Relaxed crystal structures

CuNb2O6 (Pbcn), relaxed in r2SCAN:
{"group": "Pbcn", "cell": {"a": 14.166, "b": 5.762, "c": 4.997}, "sites": [["Cu", "4c", 0, 0.1592, 0.25], ["Nb", "8d", 0.1599, 0.3201, 0.7672], ["O", "8d", 0.0969, 0.3922, 0.4436], ["O", "8d", 0.0773, 0.1283, 0.9398], ["O", "8d", 0.2546, 0.1203, 0.6013]]}

AgNb2O6 (P21/c), relaxed in r2SCAN:
{"group": "P2_1/c", "cell": {"a": 5.099, "b": 14.885, "c": 5.952, "beta": 91.35}, "sites": [["Ag", "4e", 0.2562, 0.0015, 0.1716], ["Nb", "4e", 0.7757, 0.1645, 0.2843], ["Nb", "4e", 0.7235, 0.8327, 0.3631], ["O", "4e", 0.4576, 0.1057, 0.3597], ["O", "4e", 0.0356, 0.8931, 0.4532], ["O", "4e", 0.9202, 0.0849, 0.0859], ["O", "4e", 0.5766, 0.9138, 0.1758], ["O", "4e", 0.6072, 0.2542, 0.0853], ["O", "4e", 0.8947, 0.7464, 0.1705]]}

NiNbO4 (P-1), relaxed in r2SCAN:
{"group": "P-1", "cell": {"a": 4.563, "b": 5.565, "c": 4.935, "alpha": 92.18, "beta": 89.73, "gamma": 85.85}, "sites": [["Ni", "2i", 0.4928, 0.6417, 0.2469], ["Nb", "2i", 0.0271, 0.1764, 0.2522], ["O", "2i", 0.2767, 0.3808, 0.4395], ["O", "2i", 0.2316, 0.8796, 0.4145], ["O", "2i", 0.7266, 0.3924, 0.0747], ["O", "2i", 0.7718, 0.8917, 0.0743]]}

Na11Nb4O16 (C2/m), relaxed in r2SCAN:
{"group": "C2/m", "cell": {"a": 11.238, "b": 12.843, "c": 5.779, "beta": 110.97}, "sites": [["Nb", "4g", 0, 0.1358, 0], ["Nb", "4i", 0.2587, 0, 0.0394], ["Na", "4g", 0, 0.3821, 0], ["Na", "4e", 0.25, 0.25, 0], ["Na", "2c", 0, 0, 0.5], ["Na", "4h", 0, 0.2702, 0.5], ["Na", "8j", 0.249, 0.126, 0.5261], ["O", "4i", 0.1121, 0, 0.2026], ["O", "8j", 0.1188, 0.1126, 0.8164], ["O", "8j", 0.1049, 0.2314, 0.2279], ["O", "8j", 0.3512, 0.1109, 0.2386], ["O", "4i", 0.3375, 0, 0.8074]]}

Na23Nb8O32 (P1), relaxed in r2SCAN:
{"group": "P1", "cell": {"a": 8.54, "b": 8.504, "c": 11.465, "alpha": 102.15, "beta": 102.81, "gamma": 98.64}, "sites": [["O", "1a", 0.459, 0.241, 0.119], ["O", "1a", 0.4715, 0.2205, 0.6133], ["O", "1a", 0.2646, 0.4269, 0.1128], ["O", "1a", 0.2539, 0.4375, 0.6124], ["O", "1a", 0.5443, 0.7338, 0.3803], ["O", "1a", 0.5426, 0.7212, 0.8749], ["O", "1a", 0.7618, 0.5167, 0.38], ["O", "1a", 0.7624, 0.5123, 0.8812], ["O", "1a", 0.1147, 0.0823, 0.0926], ["O", "1a", 0.1194, 0.0879, 0.5961], ["O", "1a", 0.8942, 0.8648, 0.398], ["O", "1a", 0.8899, 0.8628, 0.8979], ["O", "1a", 0.0139, 0.2077, 0.4002], ["O", "1a", 0.0198, 0.2139, 0.9007], ["O", "1a", 1.0003, 0.7412, 0.0945], ["O", "1a", 0.999, 0.7449, 0.5934], ["O", "1a", 0.2388, -0.0166, 0.403], ["O", "1a", 0.2388, -0.0119, 0.9025], ["O", "1a", 0.7751, 0.9661, 0.0933], ["O", "1a", 0.7746, 0.9685, 0.5907], ["O", "1a", 0.8821, 0.307, 0.1088], ["O", "1a", 0.882, 0.3095, 0.6071], ["O", "1a", 0.1318, 0.6441, 0.3863], ["O", "1a", 0.1336, 0.6464, 0.8877], ["O", "1a", 0.3373, 0.8493, 0.1177], ["O", "1a", 0.3422, 0.8501, 0.6116], ["O", "1a", 0.6724, 0.1029, 0.3817], ["O", "1a", 0.6802, 0.1042, 0.8789], ["O", "1a", 0.3505, 0.3198, 0.395], ["O", "1a", 0.3509, 0.3179, 0.8862], ["O", "1a", 0.6594, 0.6298, 0.099], ["O", "1a", 0.6629, 0.6314, 0.5995], ["Nb", "1a", 0.8635, 0.1013, -0.0005], ["Nb", "1a", 0.8722, 0.11, 0.494], ["Nb", "1a", 0.1423, 0.8415, 0.006], ["Nb", "1a", 0.1418, 0.8428, 0.5002], ["Nb", "1a", 0.2496, 0.2193, -0.0118], ["Nb", "1a", 0.2688, 0.2355, 0.5132], ["Nb", "1a", 0.7456, 0.7174, 0.4813], ["Nb", "1a", 0.7396, 0.7129, 0.9777], ["Na", "1a", 0.3844, 0.6033, -0.0052], ["Na", "1a", 0.3831, 0.5983, 0.497], ["Na", "1a", 0.6284, 0.348, 0.9943], ["Na", "1a", 0.6299, 0.3536, 0.4939], ["Na", "1a", 0.0046, 0.4746, -0.0023], ["Na", "1a", 0.0084, 0.4772, 0.4968], ["Na", "1a", 0.5076, -0.0225, 0.4966], ["Na", "1a", 0.0063, -0.0262, 0.2492], ["Na", "1a", 0.0014, -0.0267, 0.7443], ["Na", "1a", 0.5227, 0.4985, 0.2374], ["Na", "1a", 0.5103, 0.4743, 0.7421], ["Na", "1a", 0.2708, 0.7234, 0.2573], ["Na", "1a", 0.2771, 0.7303, 0.7591], ["Na", "1a", 0.7486, 0.2395, 0.2476], ["Na", "1a", 0.7514, 0.2376, 0.7444], ["Na", "1a", 0.1295, 0.3421, 0.2539], ["Na", "1a", 0.126, 0.3536, 0.7515], ["Na", "1a", 0.3782, 0.1004, 0.2565], ["Na", "1a", 0.3954, 0.0902, 0.7615], ["Na", "1a", 0.8898, 0.6086, 0.2378], ["Na", "1a", 0.8907, 0.6072, 0.7379], ["Na", "1a", 0.6247, 0.8653, 0.2262], ["Na", "1a", 0.6329, 0.8566, 0.7359]]}

Na23Nb8O32 (Cm), relaxed in r2SCAN:
{"group": "Cm", "cell": {"a": 11.183, "b": 12.864, "c": 11.51, "beta": 109.91}, "sites": [["Nb", "4b", 0, 0.1348, 0], ["Nb", "4b", 0, 0.1352, 0.4952], ["Nb", "2a", 0.2497, 0, 0.9942], ["Nb", "2a", 0.2598, 0, 0.5126], ["Nb", "2a", 0.7372, 0, 0.4756], ["Nb", "2a", 0.74, 0, 0.9717], ["O", "4b", 0.3536, 0.1021, 0.1116], ["O", "4b", 0.3559, 0.1091, 0.6128], ["O", "4b", 0.6511, 0.1113, 0.3812], ["O", "4b", 0.6477, 0.1095, 0.8736], ["O", "2a", 0.1099, 0, 0.0918], ["O", "2a", 0.1134, 0, 0.5961], ["O", "2a", 0.8872, 0, 0.396], ["O", "2a", 0.8902, 0, 0.8954], ["O", "4b", 0.1194, 0.1121, 0.4017], ["O", "4b", 0.125, 0.1125, 0.9012], ["O", "4b", 0.8828, 0.114, 0.0893], ["O", "4b", 0.8838, 0.1139, 0.5914], ["O", "4b", 0.1081, 0.2302, 0.1093], ["O", "4b", 0.1054, 0.2313, 0.6075], ["O", "4b", 0.8967, 0.2304, 0.3802], ["O", "4b", 0.8996, 0.23, 0.8838], ["O", "2a", 0.3394, 0, 0.3948], ["O", "2a", 0.3437, 0, 0.8891], ["O", "2a", 0.6639, 0, 0.0919], ["O", "2a", 0.656, 0, 0.5966], ["Na", "4b", 0.0036, 0.3808, -0.0016], ["Na", "4b", -0.0006, 0.3793, 0.4872], ["Na", "4b", 0.2493, 0.2518, -0.0064], ["Na", "4b", 0.2522, 0.2487, 0.4948], ["Na", "2a", -0.0002, 0, 0.2483], ["Na", "2a", -0.0017, 0, 0.7418], ["Na", "2a", 0.5126, 0, 0.7292], ["Na", "4b", 0.0068, 0.2723, 0.2507], ["Na", "4b", -0.0007, 0.26, 0.7419], ["Na", "4b", 0.2496, 0.1241, 0.257], ["Na", "4b", 0.2485, 0.1281, 0.751], ["Na", "4b", 0.7536, 0.1239, 0.2364], ["Na", "4b", 0.7565, 0.1294, 0.7291]]}

AgNbO4 (P-1), relaxed in r2SCAN:
{"group": "P-1", "cell": {"a": 4.941, "b": 6.14, "c": 5.117, "alpha": 94.89, "beta": 94.32, "gamma": 79.8}, "sites": [["Ag", "2i", 0.4896, 0.6521, 0.2518], ["Nb", "2i", 0.0301, 0.1584, 0.2509], ["O", "2i", 0.2564, 0.3383, 0.4351], ["O", "2i", 0.2118, 0.8808, 0.4307], ["O", "2i", 0.7459, 0.3916, 0.086], ["O", "2i", 0.7871, 0.9279, 0.0481]]}

AgNb2O6 (Immm), relaxed in r2SCAN:
{"group": "Immm", "cell": {"a": 7.736, "b": 7.751, "c": 7.616}, "sites": [["Ag", "2b", 0, 0.5, 0.5], ["Ag", "2c", 0.5, 0.5, 0], ["Nb", "8k", 0.25, 0.25, 0.25], ["O", "8l", 0, 0.1911, 0.2925], ["O", "8m", 0.3046, 0, 0.2038], ["O", "8n", 0.2109, 0.2838, 0]]}
